Relaxed crystal structures

Ca2Pt2O7 (Fd-3m), relaxed in r2SCAN:
{"group": "Fd-3m", "origin": 2, "cell": {"a": 10.218}, "sites": [["Ca", "16c", 0, 0, 0], ["Pt", "16d", 0.5, 0.5, 0.5], ["O", "8a", 0.125, 0.125, 0.125], ["O", "48f", 0.4213, 0.125, 0.125]]}

Tl2Ge2O7 (Fd-3m), relaxed in r2SCAN:
{"group": "Fd-3m", "origin": 2, "cell": {"a": 9.916}, "sites": [["Tl", "16c", 0, 0, 0], ["Ge", "16d", 0.5, 0.5, 0.5], ["O", "8a", 0.125, 0.125, 0.125], ["O", "48f", 0.4258, 0.125, 0.125]]}

Pb2Pd2O7 (Fd-3m), relaxed in r2SCAN:
{"group": "Fd-3m", "origin": 2, "cell": {"a": 10.317}, "sites": [["Pb", "16c", 0, 0, 0], ["Pd", "16d", 0.5, 0.5, 0.5], ["O", "8a", 0.125, 0.125, 0.125], ["O", "48f", 0.4189, 0.125, 0.125]]}

Tl2Pd2O7 (Fd-3m), relaxed in r2SCAN:
{"group": "Fd-3m", "origin": 2, "cell": {"a": 10.135}, "sites": [["Tl", "16c", 0, 0, 0], ["Pd", "16d", 0.5, 0.5, 0.5], ["O", "8a", 0.125, 0.125, 0.125], ["O", "48f", 0.4157, 0.125, 0.125]]}

Ag2Ta2O7 (Fd-3m), relaxed in r2SCAN:
{"group": "Fd-3m", "origin": 2, "cell": {"a": 10.397}, "sites": [["Ag", "16c", 0, 0, 0], ["Ta", "16d", 0.5, 0.5, 0.5], ["O", "8a", 0.125, 0.125, 0.125], ["O", "48f", 0.4327, 0.125, 0.125]]}

Hg2Sb2O7 (Fd-3m), relaxed in SCAN:
{"group": "Fd-3m", "origin": 2, "cell": {"a": 10.395}, "sites": [["Hg", "16c", 0, 0, 0], ["Sb", "16d", 0.5, 0.5, 0.5], ["O", "8a", 0.125, 0.125, 0.125], ["O", "48f", 0.4297, 0.125, 0.125]]}

Hg2Mn2O7 (Fd-3m), relaxed in r2SCAN:
{"group": "Fd-3m", "origin": 2, "cell": {"a": 9.901}, "sites": [["Hg", "16c", 0, 0, 0], ["Mn", "16d", 0.5, 0.5, 0.5], ["O", "8a", 0.125, 0.125, 0.125], ["O", "48f", 0.432, 0.125, 0.125]]}

Pb2Mn2O7 (Fd-3m), relaxed in r2SCAN:
{"group": "Fd-3m", "origin": 2, "cell": {"a": 10.047}, "sites": [["Pb", "16c", 0, 0, 0], ["Mn", "16d", 0.5, 0.5, 0.5], ["O", "8a", 0.125, 0.125, 0.125], ["O", "48f", 0.4294, 0.125, 0.125]]}

Tl2Fe2O7 (Fd-3m), relaxed in r2SCAN:
{"group": "Fd-3m", "origin": 2, "cell": {"a": 9.843}, "sites": [["Tl", "16c", 0, 0, 0], ["Fe", "16d", 0.5, 0.5, 0.5], ["O", "8a", 0.125, 0.125, 0.125], ["O", "48f", 0.4267, 0.125, 0.125]]}
